Relaxed surfaces of SiCo2Zn (P-6m2)

Miller indices refer to the conventional cell with roughly a = 2.6 Å, c = 7.6 Å. A slab's termination, or an adsorbate's site, needn't be the most stable one. Unless it was free, the lattice is the bulk crystal's, which may come from another functional.

A (0001) slab (4 Co, 2 Si and 2 Zn atoms, net moment 0.4 μB), relaxed in r2SCAN with the first 3 atoms held:
8
Lattice="2.6673 0 0 -1.3336 2.3099 0 0 0 26.8962" pbc="T T F"
Si 0 0 10.736
Co 1.334 0.77 12.434
Zn 0 0 14.462
Zn 0 0 7.006
Co 1.334 0.77 9.038
Co 1.334 0.77 16.493
Si 0 0 18.185
Co 1.334 0.77 19.868

A (10-11) slab (20 Co, 10 Si and 10 Zn atoms), relaxed in r2SCAN with the first 16 atoms held:
40
Lattice="2.6673 0 0 0 15.6041 0 0 0 24.0835" pbc="T T F"
Co 1.334 7.6 10.222
Co 0 15.402 10.222
Si 0 5.75 10.454
Si 1.334 13.552 10.454
Co 0 3.673 11.423
Co 1.334 11.475 11.423
Zn 1.334 1.507 11.558
Zn 0 9.309 11.558
Co 0 6.916 12.428
Co 1.334 14.718 12.428
Si 1.334 5.067 12.661
Si 0 12.869 12.661
Co 1.334 2.989 13.629
Co 0 10.791 13.629
Zn 0 0.824 13.764
Zn 1.334 8.626 13.764
Zn 1.334 2.636 7.044
Zn 0 10.438 7.044
Co 0 4.717 7.318
Co 1.334 12.519 7.318
Si 1.334 6.45 8.004
Si 0 14.252 8.004
Co 1.334 0.454 8.171
Co 0 8.256 8.171
Zn 0 2.215 9.349
Co 1.334 4.35 9.279
Zn 1.334 10.017 9.349
Co 0 12.152 9.279
Co 1.334 6.241 14.677
Co 0 14.043 14.677
Si 0 4.349 14.844
Si 1.334 12.151 14.844
Co 0 2.289 15.87
Co 1.334 10.091 15.87
Zn 1.334 0.156 16.017
Zn 0 7.958 16.017
Co 0 5.488 16.731
Co 1.334 13.29 16.731
Si 1.334 3.682 17.119
Si 0 11.485 17.119

A (20-21) slab (20 Co, 10 Si and 10 Zn atoms, net moment 0.1 μB), relaxed in r2SCAN with the first 14 atoms held:
40
Lattice="2.6673 0 0 1.3336 15.0825 0 0 0 25.3129" pbc="T T F"
Zn 2.667 10.339 10.884
Co 2.667 0.734 10.954
Si 2.667 14.021 11.455
Co 2.667 4.743 11.575
Zn 1.334 2.621 12.026
Co 2.667 8.099 12.095
Si 1.334 6.303 12.596
Co 2.667 12.108 12.717
Co 1.334 0.381 13.237
Zn 1.334 9.985 13.167
Si 1.334 13.667 13.738
Co 1.334 4.389 13.858
Zn 2.667 2.267 14.308
Co 1.334 7.745 14.378
Zn 1.334 2.999 7.337
Co 2.667 5.063 7.326
Si 1.334 6.868 7.645
Co 2.667 8.666 7.852
Zn 1.334 10.643 8.428
Co 2.667 12.673 8.475
Co 1.334 1.123 8.838
Si 1.334 14.419 8.952
Co 1.334 5.096 9.335
Zn 2.667 3.014 9.735
Co 1.334 8.45 9.847
Si 2.667 6.673 10.255
Co 1.334 12.456 10.481
Si 2.667 5.949 14.88
Co 1.334 11.731 14.961
Zn 2.667 9.623 15.429
Co 2.667 0.028 15.571
Si 2.667 13.246 15.991
Co 2.667 4.036 16.168
Zn 1.334 1.943 16.623
Co 2.667 7.376 16.692
Si 1.334 5.589 17.173
Co 2.667 11.363 17.317
Zn 1.334 9.253 17.713
Co 2.667 14.658 17.69
Si 1.334 12.927 18.346
